Relaxed structures: Nb2Ni7

Shear strain was applied to Nb2Ni7 between [100] and [010]. The strain is the decrease of the right angle between them, in hundredths of a radian. Only the atoms relaxed in the strained cells.

Nb2Ni7 (C2/m), relaxed in PBEsol (VASP):
{"group": "C2/m", "cell": {"a": 4.52, "b": 7.959, "c": 6.141, "beta": 107.12}, "sites": [["Nb", "4i", 0.1113, 0.5, 0.2658], ["Ni", "2a", 0, 0, 0], ["Ni", "4e", 0.25, 0.25, 0], ["Ni", "8j", 0.1402, 0.1601, 0.3485]]}

Nb2Ni7 (C2/m), +1.5% shear strain between [100] and [010], relaxed in r2SCAN (VASP):
{"group": "P-1", "cell": {"a": 4.534, "b": 4.569, "c": 6.174, "alpha": 81.7, "beta": 72.62, "gamma": 61.11}, "sites": [["Nb", "2i", 0.3862, 0.0008, 0.2665], ["Ni", "1a", 0, 0, 0], ["Ni", "1c", 0, 0.5, 0], ["Ni", "1e", 0.5, 0.5, 0], ["Ni", "2i", 0.0171, 0.6807, 0.3484], ["Ni", "2i", 0.3025, 0.6794, 0.6515]]}

Nb2Ni7 (C2/m), +1.5% shear strain between [100] and [010], relaxed in PBEsol (VASP):
{"group": "P-1", "cell": {"a": 4.521, "b": 4.547, "c": 6.141, "alpha": 81.81, "beta": 72.88, "gamma": 61.05}, "sites": [["Nb", "2i", 0.3883, 0.0008, 0.2658], ["Ni", "1a", 0, 0, 0], ["Ni", "1c", 0, 0.5, 0], ["Ni", "1e", 0.5, 0.5, 0], ["Ni", "2i", 0.0193, 0.6806, 0.3485], ["Ni", "2i", 0.3004, 0.6792, 0.6514]]}

Nb2Ni7 (C2/m), +3% shear strain between [100] and [010], relaxed in r2SCAN (VASP):
{"group": "P-1", "cell": {"a": 4.535, "b": 4.539, "c": 6.174, "alpha": 81.87, "beta": 72.62, "gamma": 61.77}, "sites": [["Nb", "2i", 0.3858, 0.0017, 0.2665], ["Ni", "1a", 0, 0, 0], ["Ni", "1c", 0, 0.5, 0], ["Ni", "1e", 0.5, 0.5, 0], ["Ni", "2i", 0.0165, 0.6814, 0.3484], ["Ni", "2i", 0.3027, 0.6788, 0.6513]]}

Nb2Ni7 (C2/m), +3% shear strain between [100] and [010], relaxed in PBEsol (VASP):
{"group": "P-1", "cell": {"a": 4.518, "b": 4.521, "c": 6.141, "alpha": 72.88, "beta": 81.98, "gamma": 61.71}, "sites": [["Nb", "2i", 0.0017, 0.3879, 0.2659], ["Ni", "1a", 0, 0, 0], ["Ni", "1d", 0.5, 0, 0], ["Ni", "1e", 0.5, 0.5, 0], ["Ni", "2i", 0.3187, 0.9814, 0.6515], ["Ni", "2i", 0.3214, 0.6995, 0.3487]]}

Nb2Ni7 (C2/m), +4.5% shear strain between [100] and [010], relaxed in r2SCAN (VASP):
{"group": "P-1", "cell": {"a": 4.51, "b": 4.535, "c": 6.174, "alpha": 72.62, "beta": 82.04, "gamma": 62.42}, "sites": [["Nb", "2i", 0.0025, 0.3854, 0.2666], ["Ni", "1a", 0, 0, 0], ["Ni", "1d", 0.5, 0, 0], ["Ni", "1e", 0.5, 0.5, 0], ["Ni", "2i", 0.3178, 0.9841, 0.6516], ["Ni", "2i", 0.3217, 0.6971, 0.3488]]}

Nb2Ni7 (C2/m), +4.5% shear strain between [100] and [010], relaxed in PBEsol (VASP):
{"group": "P-1", "cell": {"a": 4.488, "b": 4.522, "c": 6.141, "alpha": 72.88, "beta": 82.15, "gamma": 62.37}, "sites": [["Nb", "2i", 0.0025, 0.3875, 0.266], ["Ni", "1a", 0, 0, 0], ["Ni", "1d", 0.5, 0, 0], ["Ni", "1e", 0.5, 0.5, 0], ["Ni", "2i", 0.3178, 0.9821, 0.6515], ["Ni", "2i", 0.322, 0.6994, 0.3488]]}
